Relaxed structures: amorphous Fe39Co31B20Ta10

A learned potential made each cell by melting and quenching, and DFT then relaxed it at 0 K.

A cell of the glass, with its volume free (B20Co30Fe38Ta10), relaxed in r2SCAN:
98
Lattice="10.1997 0 0 0 10.1997 0 0 0 10.1997" pbc="T T T"
B 9.814 8.492 0.064
Fe 9.253 1.282 0.193
B 8.337 4.949 0.323
Co 4.753 6.133 0.323
Fe 3.456 0.179 0.661
Fe 8.202 7.228 0.732
Co 1.191 9.676 0.756
Fe 5.447 1.523 0.88
Ta 5.544 8.548 1.031
Co 0.221 3.635 1.069
Co 6.637 5.548 1.32
Co 2.737 2.577 1.443
Fe 2.655 5.083 1.443
Fe 2.868 7.837 1.436
Fe 4.853 3.856 1.565
Co 0.531 7.205 1.565
Ta 7.832 3.16 1.726
Fe 9.289 9.32 1.841
Fe 7.407 0.699 2.097
Co 9.023 5.447 2.093
Ta 0.453 1.444 2.296
B 0.747 5.229 2.321
B 4.106 1.671 2.574
B 8.995 7.432 2.806
Fe 7.224 8.691 2.797
Co 2.639 0.152 2.917
Fe 4.773 6.292 2.893
Co 5.052 10.004 2.914
B 9.808 3.817 3.058
Fe 5.919 2.348 3.195
B 6.239 4.532 3.16
Co 1.616 3.746 3.356
Co 2.246 6.24 3.439
Co 7.231 6.383 3.409
B 2.643 2.042 3.566
Ta 0.877 8.733 3.586
Co 3.501 8.257 3.737
B 9.314 2.354 3.937
B 7.69 1.952 4
Fe 8.996 0.226 4.078
Ta 4.026 4.018 4.06
Fe 9.999 6.016 4.178
Fe 8.054 4.126 4.271
Fe 4.302 1.201 4.698
Co 8.424 8.229 4.68
Co 6.685 0.382 4.767
Fe 1.031 1.211 4.761
Ta 5.733 8.214 4.879
Fe 0.176 3.593 5.178
B 8.029 6.181 5.224
Fe 6.005 5.362 5.299
Fe 6.273 2.843 5.438
Co 3.926 6.478 5.434
Fe 2.005 5.117 5.577
Co 1.55 7.446 5.552
Co 2.532 2.774 5.654
Ta 2.962 9.549 5.904
Fe 0.062 9.527 6.063
Ta 8.798 1.812 6.193
B 0.043 5.314 6.187
Co 9.518 7.15 6.34
B 5.288 10.176 6.302
B 4.816 3.962 6.498
Fe 8.333 4.647 6.701
B 6.518 1.138 6.76
Co 7.162 7.005 6.832
Fe 7.639 9.348 6.877
Fe 4.26 1.874 7.01
Co 4.957 8.352 7.222
Fe 1.472 1.429 7.255
B 0.938 8.229 7.402
Fe 0.428 3.645 7.495
Fe 2.889 7.248 7.468
Fe 2.909 4.292 7.595
Fe 6.689 3.108 7.689
Co 0.895 6.003 7.824
Ta 5.154 5.82 7.96
B 4.755 3.562 8.239
Co 7.932 1.059 8.352
B 9.896 1.8 8.405
Fe 9.068 7.684 8.515
Fe 2.673 9.873 8.503
Fe 10.101 9.919 8.473
Ta 5.491 0.225 8.727
Fe 7.645 5.689 8.814
Co 6.517 7.839 9.027
Fe 8.778 3.368 9.2
Co 3.691 2.233 9.361
Co 1.352 7.952 9.36
Co 3.987 8.132 9.409
Co 2.672 6.067 9.518
Fe 1.694 3.949 9.561
B 3.958 4.335 9.673
Fe 1.379 1.598 9.796
Co 6.113 3.837 9.826
B 7.186 1.834 10.002
Co 10.163 5.755 9.979
Fe 7.834 9.523 9.995

A cell of the glass, with its volume free (B20Co32Fe40Ta10), relaxed in r2SCAN:
102
Lattice="10.3541 0 0 0 10.3541 0 0 0 10.3541" pbc="T T T"
Fe 4.183 0.632 0.107
Co 5.191 2.982 0.072
Fe 8.747 6.127 0.137
B 0.363 6.32 0.344
Co 1.711 4.86 0.413
Co 2.773 2.665 0.505
Co 3.817 6.455 0.526
Fe 7.511 3.429 0.646
Co 9.785 4.128 0.567
Fe 1.543 9.839 0.568
Co 0.599 1.98 0.781
B 4.182 4.529 0.897
Fe 7.686 9.532 0.896
B 5.646 9.797 1.025
Co 8.546 1.476 1.162
Fe 6.033 7.64 1.266
Fe 9.902 8.345 1.295
Fe 1.843 7.337 1.363
B 8.02 7.405 1.387
Fe 3.815 8.879 1.535
B 5.796 4.087 1.75
Fe 6.047 1.346 1.789
B 5.224 5.771 1.938
B 0.955 3.807 1.96
Fe 7.513 5.398 2.245
Fe 2.857 0.562 2.271
Co 4.176 2.867 2.341
Fe 10.105 5.784 2.43
Fe 0.119 0.385 2.458
Fe 2.72 4.821 2.485
Fe 9.534 2.983 2.683
Co 1.526 8.909 3.038
Fe 8.115 0.405 3.081
Fe 3.976 7.079 3.096
Co 1.662 2.348 3.156
Co 8.178 8.104 3.186
Ta 5.786 9.46 3.269
Ta 7.077 3.091 3.494
Co 6.204 6.787 3.666
Fe 4.937 4.662 3.802
Fe 1.743 6.736 3.796
Fe 4.275 1.38 4.019
Fe 0.8 4.293 4.124
B 8.079 6.278 4.21
B 6.477 1.104 4.437
Fe 3.429 9.298 4.389
Co 8.879 4.524 4.477
B 3.045 5.251 4.493
Co 9.804 9.341 4.541
Fe 1.619 0.544 4.634
Fe 9.991 6.942 4.647
Co 3.075 3.237 4.917
Ta 9.414 1.655 5.046
Co 7.52 9.792 5.125
B 1.249 2.586 5.456
Co 5.496 2.84 5.485
Co 3.591 6.962 5.527
Co 5.566 8.088 5.475
Fe 6.428 5.495 5.602
Fe 1.619 8.386 5.645
Fe 5.2 0.129 5.797
Fe 7.858 7.642 5.872
B 0.383 9.987 6.128
Ta 1.414 5.507 6.209
Fe 7.74 3.632 6.394
Co 4.069 4.907 6.382
Co 7.149 1.376 6.478
Fe 3.05 0.874 6.603
Fe 10.166 3.653 6.728
Co 8.94 5.709 6.68
B 4.058 2.976 6.875
Co 10.166 7.748 7.04
Co 3.804 8.899 6.964
Co 0.657 1.32 7.085
Fe 8.898 9.9 7.136
B 5.293 1.672 7.247
Co 2.149 3.196 7.26
Fe 6.498 9.296 7.324
Fe 5.353 6.809 7.64
B 7.079 5.49 7.691
Fe 2.304 7.073 7.718
Co 8.916 2.018 7.799
Fe 5.805 3.823 7.843
Co 1.297 9.495 7.869
B 4.708 0.148 8.171
Fe 0.212 5.565 8.641
Ta 7.988 7.474 8.637
Co 4.006 2.096 8.654
Co 8.38 4.248 8.762
Ta 3.386 4.634 8.896
Co 0.523 3.132 8.997
Fe 1.992 1.111 9.105
B 7.688 9.675 9.071
Ta 6.789 1.406 9.169
Ta 3.188 8.673 9.373
Co 0.499 7.916 9.473
Fe 5.724 9.206 9.514
Ta 9.728 0.194 9.561
B 2.039 6.52 9.702
B 5.166 7.328 9.695
B 9.016 2.477 9.78
Ta 6.189 5.349 9.998

A cell of the glass, with its volume free (B20Co30Fe38Ta10), relaxed in r2SCAN:
98
Lattice="10.1987 0 0 0 10.1987 0 0 0 10.1987" pbc="T T T"
Fe 4.473 5.305 0.146
Fe 7.921 2.995 0.286
B 3.744 7.535 0.304
Fe 2.298 0.681 0.353
Fe 4.98 0.664 0.737
Fe 3.987 2.907 0.71
Co 7.793 7.642 0.819
Fe 10.16 3.89 0.9
Ta 10.138 1.29 1.135
B 6.284 2.147 1.106
Fe 7.671 0.338 1.217
B 0.488 5.728 1.483
B 0.856 9.182 1.54
Fe 6.087 4.164 1.589
Fe 3.185 9.179 1.675
Co 2.241 4.734 1.877
Ta 5.609 8.615 1.863
B 9.284 9.346 1.915
Fe 8.461 5.145 1.955
Co 4.096 6.58 2.031
Fe 1.802 7.193 2.049
B 3.488 1.133 2.107
Co 2.102 2.593 2.148
Co 9.682 7.358 2.081
Fe 7.842 2.655 2.69
Fe 6.519 6.35 2.781
Fe 5.181 2.241 2.917
Fe 1.688 0.343 2.957
Fe 4.153 4.391 3.222
Co 6.626 0.408 3.262
Co 9.09 0.65 3.312
Fe 0.122 2.907 3.328
Fe 7.88 8.56 3.343
Co 0.321 5.312 3.416
Fe 4.321 0.036 3.681
B 8.667 4.291 3.94
Fe 2.48 5.974 3.999
Fe 3.094 8.303 3.995
Ta 0.301 8.667 4.059
Co 6.604 4.292 4.195
Co 8.49 6.363 4.229
Co 4.81 6.678 4.296
Fe 3.14 1.926 4.402
B 4.903 3.183 4.815
Fe 0.504 1.026 4.942
Fe 5.944 8.685 4.872
B 2.396 10.16 4.88
Fe 1.736 3.713 5.015
B 9.934 4.23 5.144
Fe 8.549 2.551 5.162
Fe 5.969 1.448 5.318
Fe 8.162 0.147 5.37
B 3.129 7.147 5.729
Co 6.592 6.27 5.843
Ta 0.725 6.437 5.813
Co 8.197 8.029 5.82
Ta 3.822 4.966 6.005
Fe 1.935 8.74 6.243
B 4.828 7.12 6.324
Fe 4.09 9.982 6.336
Co 8.48 4.891 6.419
B 6.392 9.968 6.474
B 9.594 1.102 6.633
Co 4.155 2.414 6.625
Fe 6.136 3.758 6.562
Fe 1.95 1.241 6.73
Co 0.188 3.059 6.861
Co 10.04 9.269 6.873
B 2.325 3.298 7.093
Co 5.815 8.359 7.512
Ta 7.877 2.288 7.707
B 9.848 5.85 7.724
Fe 7.994 9.875 7.781
Fe 1.486 5.011 7.874
Co 5.617 5.705 7.992
Co 5.677 0.733 8.07
Ta 3.345 7.12 8.109
B 7.288 4.552 8.206
Ta 7.924 7.058 8.224
Co 0.75 7.462 8.212
Fe 2.004 9.705 8.394
Co 0.039 0.97 8.504
Fe 3.694 4.188 8.459
Co 3.56 1.485 8.663
Co 9.201 4.354 8.764
Fe 5.708 3.162 9.186
Co 4.205 9.256 9.348
B 9.562 2.547 9.416
Ta 1.61 2.941 9.401
B 8.509 1.008 9.595
B 6.76 1.334 9.719
Co 6.714 9.362 9.653
Co 5.672 7.274 9.815
Ta 9.647 9.056 9.772
Fe 9.81 6.283 9.953
Co 7.128 5.397 10.093
Co 2.102 5.803 10.064
Co 1.861 8.238 10.157

A cell of the glass, with its volume free (B20Co32Fe40Ta10), relaxed in r2SCAN:
102
Lattice="10.3621 0 0 0 10.3621 0 0 0 10.3621" pbc="T T T"
Fe 3.36 1.952 0.109
Fe 7.228 4.4 0.118
Fe 9.682 7.521 0.245
Fe 9.639 1.511 0.44
B 2.737 6.436 0.646
B 6.079 8.617 0.631
B 8.916 5.508 0.699
Fe 0.717 5.581 0.704
Co 4.081 7.917 0.681
Co 1.289 3.058 0.754
Fe 3.102 10.033 0.756
B 1.603 1.111 1.277
Co 3.047 4.535 1.273
Co 0.266 9.795 1.285
Co 7.601 7.113 1.409
Fe 5.32 0.619 1.495
Co 5.109 3.393 1.514
Co 9.519 3.749 1.546
Fe 7.89 9.677 1.569
Ta 7.484 2.237 1.809
Fe 5.614 5.757 1.752
Fe 1.549 7.873 1.878
B 7.867 4.835 2.095
B 9.379 8.286 2.08
B 1.905 5.854 2.349
Fe 3.165 2.139 2.396
B 3.501 8.8 2.487
Co 5.579 8.638 2.551
Co 3.663 6.761 2.744
Fe 0.291 1.841 2.759
Ta 9.762 6.123 2.895
Fe 2.012 10.223 3.011
B 5.39 2.229 3.171
Co 1.268 4.059 3.161
B 7.438 6.07 3.222
Fe 6.409 4.257 3.55
Fe 4.006 4.409 3.508
Fe 4.256 0.32 3.728
Co 9.003 0.35 3.714
Fe 6.65 0.411 3.69
Fe 0.127 8.759 3.669
Fe 7.961 8.175 3.761
Fe 8.888 3.361 3.974
B 6.872 2.4 4.126
Fe 1.729 6.65 4.289
Fe 2.162 2.095 4.434
Ta 5.626 6.722 4.383
B 0.711 0.293 4.503
Co 3.81 8.578 4.506
B 6.029 8.984 4.495
Co 0.056 4.832 5.119
Fe 7.979 5.509 5.238
Fe 2.505 4.546 5.334
B 7.498 9.671 5.267
Co 0.013 1.933 5.393
B 7.016 3.611 5.445
Co 9.998 7.195 5.384
Ta 4.891 2.378 5.504
Fe 1.634 8.796 5.458
Co 2.91 0.341 5.854
Co 5.341 4.839 5.867
Co 3.575 6.722 5.923
Fe 9.627 9.715 5.851
Ta 7.784 1.504 5.977
Co 5.418 9.969 6.114
Fe 7.815 7.751 6.155
Co 2.532 2.65 6.63
Co 8.973 3.538 6.714
Fe 1.521 6.859 7.118
B 0.441 2.705 7.189
Co 9.332 5.806 7.182
Fe 3.47 8.738 7.211
B 1.448 1.147 7.334
Co 1.019 4.568 7.259
Ta 5.811 6.984 7.419
Fe 3.646 4.862 7.472
Co 1.116 9.573 7.603
Ta 7.52 9.795 7.679
Ta 6.665 3.954 7.798
Fe 9.793 1.137 7.9
Fe 5.669 1.175 7.878
Fe 9.665 8.019 7.959
Co 3.275 0.523 8.341
Co 4.149 2.842 8.316
Co 3.732 6.907 8.745
Co 1.606 2.671 8.782
B 0.17 6.247 8.891
Fe 7.908 1.969 8.952
Fe 8.154 6.144 9.095
Fe 5.032 9.125 9.126
Ta 9.737 3.907 9.259
Co 2.018 5.314 9.253
Fe 9.447 9.798 9.537
Fe 1.273 0.54 9.614
Ta 1.658 8.111 9.601
Fe 7.555 8.342 9.597
B 4.768 0.724 9.752
B 2.936 3.708 9.75
Fe 4.693 4.793 9.815
Co 5.911 6.731 9.903
Co 5.841 2.473 9.957
Co 6.82 0.234 10.088
